Relaxed structures from a DFT study of Si on As's site at the Ga core of the 30° Shockley partial in GaAs (F-43m)

They can include metastable forms and reference structures, such as a clean host or a free molecule. Learned potentials proposed many of the starting structures, and made any amorphous part.

The defect in the dipole's cell (As287Ga288Si, charge -1), relaxed in r2SCAN:
576
Lattice="21.4436 -19.6645 0.9696 20.3312 19.6645 -0.8532 0 0 16.0337" pbc="T T T"
As 12.492 9.394 -0.354
Ga 28.728 10.23 -0.289
As 17.194 6.127 -0.182
Ga 26.452 6.954 -0.19
As 19.486 9.395 -0.166
As 26.427 9.399 -0.205
Ga 14.824 10.208 -0.236
Ga 21.802 10.213 -0.156
As 14.847 12.67 -0.217
As 21.914 2.852 -0.064
Ga 17.258 3.674 -0.115
Ga 24.21 3.677 -0.08
As 24.151 6.127 -0.144
Ga 19.511 6.942 -0.148
As 21.804 12.665 -0.126
Ga 17.177 13.488 -0.143
Ga 24.117 13.485 -0.149
As 17.231 15.945 -0.07
As 24.138 15.935 -0.076
Ga 15.213 0.4 0.044
Ga 22.047 0.4 0.049
Ga 19.562 16.777 -0.034
As 12.967 -0.466 0.126
Ga 12.99 -2.926 0.271
Ga 26.846 -2.874 0.263
As 29.29 -6.949 0.415
Ga 10.737 -6.301 0.45
As 31.642 -3.601 0.425
Ga 31.619 -6.088 0.507
As 10.758 -3.899 0.464
As 8.397 -7.005 0.595
Ga 6.11 -2.896 0.734
Ga 34.006 -2.801 0.837
As 6.151 -0.433 0.929
Ga 3.907 0.425 0.972
As 41.157 -0.422 1.072
Ga 38.873 0.415 1.112
As 34.146 -0.349 1.227
As 4.223 2.872 1.214
Ga 6.598 3.65 1.313
As 6.642 6.118 1.392
Ga 34.489 3.759 1.487
As 34.527 6.198 1.53
Ga 8.986 6.91 1.57
Ga 11.326 10.24 1.623
As 11.429 2.789 1.695
As 32.187 3.003 1.689
As 13.689 6.117 1.726
Ga 29.896 7.023 1.692
As 29.893 9.451 1.699
As 9.582 -0.637 1.825
Ga 13.742 3.656 1.803
As 27.615 6.148 1.807
Ga 16.013 6.936 1.807
As 15.999 9.394 1.781
As 22.962 9.395 1.845
Ga 18.321 10.212 1.835
Ga 25.271 10.217 1.809
As 25.267 12.662 1.837
As 18.442 2.856 1.913
As 25.372 2.859 1.933
Ga 20.746 3.674 1.929
Ga 27.659 3.698 1.885
As 20.682 6.127 1.866
Ga 22.99 6.945 1.861
As 18.334 12.668 1.863
Ga 20.654 13.488 1.887
As 30.03 -0.411 2.014
As 20.694 15.942 1.96
Ga 23.011 16.775 1.951
As 16.333 -0.422 2.078
As 23.205 -0.424 2.075
Ga 11.782 0.367 2.08
Ga 18.612 0.407 2.058
Ga 25.49 0.407 2.058
As 18.717 -16.788 2.191
Ga 21.036 -15.96 2.169
As 21.104 -13.503 2.247
As 21.043 -3.688 2.196
Ga 16.426 -2.874 2.2
Ga 23.351 -2.876 2.206
Ga 16.503 -12.662 2.303
Ga 23.429 -12.691 2.267
As 16.505 -10.215 2.328
As 23.449 -10.232 2.294
Ga 18.815 -9.404 2.287
Ga 25.777 -9.429 2.349
As 18.791 -6.953 2.271
As 25.765 -6.968 2.318
Ga 14.173 -6.162 2.33
Ga 21.102 -6.141 2.261
As 14.142 -3.716 2.277
As 28.044 -3.689 2.304
Ga 30.361 -2.835 2.343
Ga 11.891 -9.456 2.444
As 11.889 -7.034 2.45
Ga 28.089 -6.149 2.391
Ga 9.582 -3.03 2.424
Ga 32.169 0.651 2.363
As 30.448 -10.273 2.493
As 32.79 -6.945 2.543
Ga 7.244 -6.184 2.621
Ga 35.132 -6.156 2.745
As 7.256 -3.747 2.688
As 35.185 -3.695 2.82
Ga 37.54 -2.891 2.918
As 2.771 -0.425 2.948
Ga 7.485 0.342 2.898
Ga 0.507 0.419 2.997
As 37.772 -0.435 3.119
Ga 35.497 0.373 3.186
As 7.811 2.785 3.304
As 35.615 2.861 3.438
Ga 10.186 3.558 3.64
As 10.166 6.053 3.6
Ga 33.382 7.01 3.555
Ga 31.081 3.861 3.701
As 31.053 6.273 3.687
Ga 12.489 6.918 3.704
As 12.494 9.396 3.652
Ga 28.733 10.247 3.723
As 14.944 2.849 3.846
As 17.195 6.127 3.827
Ga 26.456 6.964 3.815
As 19.488 9.397 3.843
As 26.431 9.41 3.804
Ga 14.825 10.21 3.772
As 14.847 12.673 3.791
As 21.916 2.855 3.949
As 28.842 2.87 3.865
Ga 17.254 3.672 3.895
Ga 24.212 3.679 3.929
As 24.156 6.131 3.867
Ga 19.511 6.943 3.862
Ga 21.804 10.216 3.852
As 21.811 12.669 3.881
Ga 17.178 13.484 3.872
Ga 24.124 13.495 3.856
As 24.161 15.943 3.922
Ga 15.136 0.399 4.046
Ga 28.913 0.393 4.036
As 17.232 15.941 3.953
Ga 19.562 16.773 3.984
As 12.865 -0.438 4.132
As 19.766 -0.415 4.082
As 26.634 -0.422 4.09
Ga 22.056 0.404 4.073
As 22.179 -16.786 4.163
Ga 17.579 -15.957 4.214
Ga 24.519 -15.963 4.193
As 17.58 -3.686 4.217
As 24.53 -3.695 4.233
Ga 19.878 -2.867 4.191
As 17.642 -13.5 4.289
As 24.587 -13.506 4.273
Ga 19.956 -12.682 4.261
As 19.968 -10.225 4.29
Ga 15.352 -9.4 4.343
Ga 22.286 -9.414 4.294
As 15.33 -6.956 4.334
As 22.268 -6.958 4.275
Ga 24.587 -6.151 4.306
Ga 17.632 -6.136 4.276
Ga 12.957 -2.893 4.261
Ga 26.844 -2.871 4.272
Ga 26.929 -12.716 4.358
As 13.05 -10.225 4.436
As 26.954 -10.245 4.365
As 29.297 -6.946 4.418
Ga 10.716 -6.197 4.44
As 10.696 -3.772 4.446
As 31.655 -3.59 4.412
Ga 29.286 -9.425 4.471
Ga 31.625 -6.08 4.508
As 8.399 -6.983 4.604
Ga 6.14 -2.871 4.73
Ga 34.042 -2.856 4.829
As 6.255 -0.423 4.897
Ga 3.986 0.404 4.935
Ga 32.26 0.656 4.861
As 41.155 -0.427 5.113
As 34.385 -0.434 5.215
Ga 38.883 0.415 5.16
As 4.239 2.859 5.212
Ga 6.623 3.609 5.314
As 6.654 6.092 5.391
Ga 34.521 3.773 5.46
As 34.542 6.208 5.532
As 32.241 2.983 5.641
Ga 8.991 6.902 5.57
Ga 11.326 10.238 5.629
As 9.436 -0.578 5.679
As 11.421 2.776 5.713
As 13.687 6.116 5.734
Ga 29.9 7.028 5.711
As 29.893 9.459 5.717
Ga 13.724 3.651 5.814
Ga 27.669 3.699 5.845
As 27.619 6.151 5.813
Ga 16.009 6.937 5.814
As 15.999 9.395 5.788
Ga 18.322 10.212 5.845
Ga 25.27 10.223 5.817
As 25.269 12.668 5.844
As 18.436 2.858 5.924
As 25.38 2.861 5.94
Ga 20.741 3.675 5.938
As 20.68 6.128 5.875
Ga 22.989 6.948 5.868
As 22.962 9.398 5.854
As 18.339 12.668 5.874
Ga 20.66 13.49 5.894
As 30.264 -0.348 6
As 20.709 15.944 5.97
Ga 23.031 16.78 5.951
As 16.295 -0.415 6.076
As 23.213 -0.419 6.102
Ga 11.607 0.324 6.109
Ga 18.582 0.407 6.063
Ga 25.504 0.409 6.082
As 18.722 -16.786 6.199
Ga 21.041 -15.957 6.18
As 21.045 -3.684 6.211
Ga 16.401 -2.866 6.207
Ga 23.354 -2.872 6.218
As 21.108 -13.5 6.257
Ga 16.515 -12.653 6.308
Ga 23.433 -12.684 6.276
As 16.509 -10.207 6.34
As 23.455 -10.226 6.301
Ga 18.819 -9.397 6.299
As 25.779 -6.956 6.323
As 18.792 -6.947 6.285
Ga 14.157 -6.137 6.336
Ga 21.103 -6.137 6.272
As 14.111 -3.691 6.278
As 28.077 -3.667 6.302
Ga 30.399 -2.793 6.332
Ga 11.879 -9.414 6.444
Ga 25.784 -9.42 6.354
As 11.864 -6.982 6.441
Ga 28.106 -6.134 6.393
As 30.45 -10.278 6.498
As 32.789 -6.945 6.549
Ga 9.539 -2.86 6.45
Ga 7.242 -6.163 6.63
As 7.255 -3.732 6.698
Ga 35.133 -6.171 6.762
As 35.186 -3.711 6.84
Ga 37.536 -2.89 6.939
As 2.827 -0.421 6.934
Ga 7.601 0.318 6.981
Ga 0.555 0.417 7.005
As 37.753 -0.428 7.164
Ga 35.495 0.454 7.206
As 7.806 2.788 7.336
As 35.625 2.906 7.441
Ga 10.17 3.571 7.639
As 10.167 6.063 7.61
Ga 33.383 7.022 7.55
Ga 31.082 3.771 7.652
As 31.078 6.21 7.681
Ga 12.489 6.922 7.71
As 12.495 9.399 7.66
Ga 28.729 10.256 7.732
As 17.191 6.129 7.836
Ga 26.454 6.962 7.818
As 26.431 9.41 7.811
Ga 14.827 10.208 7.781
As 14.851 12.669 7.805
As 14.933 2.849 7.854
As 28.827 2.896 7.863
Ga 17.243 3.674 7.904
Ga 24.211 3.681 7.931
As 24.153 6.132 7.874
Ga 19.507 6.944 7.87
As 19.487 9.398 7.854
Ga 21.803 10.218 7.861
As 21.811 12.671 7.891
Ga 17.181 13.487 7.881
Ga 24.125 13.498 7.863
As 24.162 15.947 7.935
Ga 29.03 0.454 7.972
As 21.913 2.855 7.956
As 17.239 15.945 7.967
Ga 19.575 16.775 7.994
As 12.829 -0.427 8.136
As 19.735 -0.413 8.093
As 26.736 -0.412 8.079
Ga 15.1 0.397 8.054
Ga 22.034 0.403 8.082
As 22.192 -16.786 8.169
Ga 24.532 -15.967 8.188
Ga 17.605 -15.948 8.227
As 17.56 -3.678 8.225
As 24.552 -3.684 8.238
Ga 19.863 -2.865 8.199
As 17.651 -13.492 8.297
As 24.593 -13.508 8.276
Ga 19.965 -12.677 8.27
Ga 26.935 -12.719 8.35
As 19.977 -10.221 8.297
Ga 15.344 -9.39 8.35
Ga 22.294 -9.409 8.302
As 22.279 -6.952 8.281
As 15.313 -6.944 8.341
Ga 17.62 -6.129 8.285
Ga 24.6 -6.143 8.31
Ga 12.931 -2.873 8.277
Ga 26.873 -2.867 8.271
As 13.034 -10.202 8.439
As 26.956 -10.247 8.367
As 29.294 -6.95 8.425
Ga 10.702 -6.157 8.447
As 10.665 -3.734 8.445
As 31.638 -3.604 8.419
Ga 29.287 -9.43 8.475
Ga 31.623 -6.096 8.52
As 8.396 -6.976 8.611
Ga 6.139 -2.869 8.737
Ga 34.006 -2.892 8.839
As 6.255 -0.415 8.921
Ga 3.991 0.41 8.948
As 41.192 -0.426 9.124
As 34.309 -0.43 9.161
Ga 38.913 0.417 9.18
As 4.237 2.867 9.22
Ga 6.61 3.644 9.307
As 6.647 6.116 9.399
Ga 34.555 3.787 9.481
As 34.54 6.217 9.531
Ga 32.248 0.654 9.629
Ga 8.989 6.908 9.576
Ga 11.325 10.237 9.639
As 11.413 2.785 9.717
As 32.235 3.04 9.685
As 13.684 6.119 9.743
Ga 29.912 7.008 9.698
As 29.895 9.446 9.713
As 9.429 -0.557 9.8
Ga 13.716 3.655 9.82
As 27.622 6.155 9.817
Ga 16.007 6.938 9.824
As 15.998 9.398 9.801
Ga 25.268 10.22 9.824
As 18.426 2.855 9.93
As 25.379 2.86 9.94
Ga 20.734 3.672 9.944
Ga 27.659 3.707 9.864
As 20.676 6.125 9.883
Ga 22.985 6.946 9.876
As 22.96 9.396 9.861
Ga 18.321 10.215 9.854
As 18.338 12.672 9.886
As 25.266 12.665 9.852
Ga 20.661 13.493 9.905
As 20.714 15.948 9.986
Ga 23.039 16.782 9.965
As 16.243 -0.412 10.102
As 23.24 -0.418 10.084
As 30.152 -0.409 10.083
Ga 11.602 0.34 10.13
Ga 18.545 0.404 10.078
Ga 25.54 0.41 10.059
As 18.733 -16.783 10.214
Ga 21.053 -15.959 10.188
As 21.051 -3.683 10.209
Ga 16.382 -2.862 10.221
Ga 23.362 -2.871 10.218
As 21.114 -13.502 10.265
Ga 16.52 -12.652 10.315
Ga 23.438 -12.689 10.282
As 16.51 -10.207 10.339
As 23.457 -10.229 10.309
Ga 18.821 -9.397 10.302
As 25.777 -6.96 10.33
As 18.795 -6.947 10.284
Ga 14.143 -6.13 10.35
Ga 21.107 -6.136 10.275
As 14.087 -3.683 10.294
As 28.073 -3.677 10.316
Ga 25.785 -9.424 10.358
Ga 28.104 -6.145 10.405
Ga 30.413 -2.874 10.385
As 30.449 -10.274 10.508
Ga 11.868 -9.388 10.458
As 11.838 -6.943 10.465
Ga 9.525 -2.851 10.469
As 32.786 -6.949 10.562
Ga 7.238 -6.172 10.636
As 7.255 -3.743 10.702
Ga 35.129 -6.163 10.766
As 35.164 -3.709 10.858
Ga 37.514 -2.885 10.939
As 2.857 -0.418 10.968
Ga 0.567 0.413 11.036
Ga 7.561 0.375 10.96
As 37.703 -0.418 11.135
Ga 35.428 0.451 11.272
As 7.78 2.826 11.337
As 35.628 2.912 11.457
Ga 10.152 3.575 11.632
As 10.162 6.065 11.621
Ga 33.388 7.01 11.559
Ga 31.045 3.805 11.721
As 31.07 6.229 11.693
Ga 12.487 6.92 11.72
As 12.492 9.398 11.672
Ga 28.736 10.241 11.736
As 17.186 6.122 11.845
Ga 26.455 6.964 11.827
As 26.431 9.41 11.817
Ga 14.822 10.216 11.792
As 14.841 12.681 11.817
As 14.922 2.844 11.863
As 28.804 2.896 11.882
Ga 17.24 3.665 11.915
Ga 24.21 3.68 11.937
As 24.155 6.131 11.878
Ga 19.504 6.939 11.879
As 19.486 9.395 11.861
Ga 21.802 10.215 11.869
As 21.813 12.669 11.899
Ga 17.172 13.496 11.888
Ga 24.128 13.494 11.873
As 24.171 15.948 11.949
As 21.914 2.854 11.957
As 17.221 15.954 11.972
Ga 19.557 16.778 11.998
As 19.758 -0.418 12.072
As 26.689 -0.423 12.096
Ga 15.049 0.394 12.102
Ga 22.052 0.402 12.064
Ga 28.958 0.457 12.067
As 22.191 -16.788 12.184
Ga 24.529 -15.969 12.198
Ga 17.605 -15.941 12.237
As 17.571 -3.687 12.218
As 24.545 -3.69 12.245
Ga 19.872 -2.869 12.198
As 12.74 -0.436 12.204
As 17.65 -13.488 12.306
As 24.59 -13.51 12.288
Ga 19.965 -12.676 12.277
As 19.976 -10.221 12.303
Ga 22.294 -9.41 12.308
As 15.323 -6.956 12.335
As 22.276 -6.955 12.288
Ga 17.627 -6.137 12.285
Ga 24.597 -6.149 12.319
Ga 12.926 -2.878 12.309
Ga 26.865 -2.878 12.288
Ga 26.927 -12.708 12.358
As 13.042 -10.22 12.426
As 26.95 -10.242 12.378
Ga 15.35 -9.401 12.352
As 29.288 -6.957 12.438
Ga 29.282 -9.432 12.485
Ga 10.676 -6.123 12.491
Ga 31.615 -6.105 12.535
As 10.628 -3.666 12.506
As 31.649 -3.628 12.451
As 8.388 -6.986 12.62
Ga 6.162 -2.9 12.748
Ga 34 -2.797 12.844
As 6.342 -0.439 12.928
Ga 4.05 0.411 12.98
Si 34.238 -0.423 13.143
As 41.132 -0.42 13.121
Ga 38.834 0.409 13.186
As 4.243 2.871 13.232
Ga 6.598 3.676 13.315
As 6.643 6.137 13.409
Ga 34.53 3.779 13.501
As 34.533 6.212 13.546
Ga 32.223 0.645 13.601
Ga 8.988 6.915 13.587
As 11.378 2.771 13.735
As 32.206 3.04 13.714
Ga 29.905 7.005 13.723
As 29.895 9.439 13.723
Ga 11.326 10.24 13.65
Ga 13.712 3.633 13.833
As 13.674 6.102 13.755
As 27.614 6.155 13.827
Ga 16.002 6.928 13.832
As 15.993 9.389 13.806
Ga 25.267 10.21 13.834
As 18.439 2.854 13.935
As 25.365 2.857 13.95
Ga 27.643 3.71 13.891
As 20.68 6.124 13.889
Ga 22.988 6.942 13.883
As 22.959 9.392 13.869
Ga 18.318 10.209 13.86
As 18.335 12.667 13.887
As 25.259 12.654 13.866
Ga 20.657 13.489 13.909
Ga 20.744 3.672 13.951
As 20.705 15.944 13.983
Ga 23.026 16.78 13.969
As 16.314 -0.425 14.071
As 23.207 -0.425 14.088
As 30.12 -0.391 14.112
Ga 18.597 0.404 14.06
Ga 25.494 0.406 14.073
As 18.715 -16.79 14.226
Ga 21.039 -15.962 14.198
As 21.046 -3.688 14.216
Ga 16.412 -2.876 14.219
Ga 23.354 -2.877 14.226
As 21.106 -13.504 14.274
Ga 16.512 -12.656 14.326
Ga 23.431 -12.689 14.291
As 16.507 -10.211 14.348
As 23.452 -10.23 14.318
Ga 18.818 -9.401 14.31
As 18.793 -6.952 14.291
As 25.772 -6.962 14.343
Ga 14.165 -6.159 14.348
Ga 21.104 -6.141 14.283
As 14.124 -3.713 14.284
As 28.063 -3.679 14.332
Ga 11.617 0.358 14.272
Ga 11.881 -9.438 14.445
Ga 25.78 -9.425 14.371
As 11.87 -7.006 14.434
Ga 28.098 -6.146 14.417
Ga 30.395 -2.852 14.382
As 30.449 -10.27 14.518
As 32.787 -6.947 14.574
Ga 9.533 -3.003 14.63
Ga 7.234 -6.202 14.651
As 7.228 -3.769 14.739
Ga 35.124 -6.144 14.785
As 35.153 -3.686 14.859
As 2.831 -0.419 14.946
Ga 37.501 -2.873 14.952
Ga 0.549 0.416 15.004
Ga 7.34 0.408 15.025
As 37.625 -0.406 15.168
Ga 35.294 0.439 15.195
As 9.522 -0.623 15.3
As 7.756 2.836 15.339
As 35.593 2.891 15.484
As 10.154 6.065 15.632
Ga 33.379 7.001 15.578
Ga 10.151 3.578 15.663
As 31.061 6.219 15.713
Ga 12.485 6.917 15.731
Ga 31.042 3.787 15.754
As 14.949 2.843 15.869
As 28.79 2.896 15.894
As 19.755 -0.419 16.089
As 26.64 -0.423 16.096
Ga 28.901 0.453 16.056
As 22.187 -16.788 16.188
Ga 17.573 -15.956 16.246
Ga 24.524 -15.966 16.21
As 17.578 -3.691 16.231
Ga 19.876 -2.87 16.208
As 17.637 -13.499 16.317
As 24.588 -13.508 16.295
Ga 19.953 -12.683 16.286
As 19.969 -10.227 16.313
Ga 22.287 -9.415 16.318
As 15.327 -6.964 16.349
As 22.269 -6.959 16.298
Ga 24.588 -6.153 16.33
Ga 17.63 -6.141 16.296
As 24.532 -3.696 16.255
Ga 26.926 -12.709 16.377
As 13.04 -10.228 16.442
As 26.951 -10.242 16.391
Ga 15.348 -9.409 16.364
Ga 29.283 -9.427 16.496
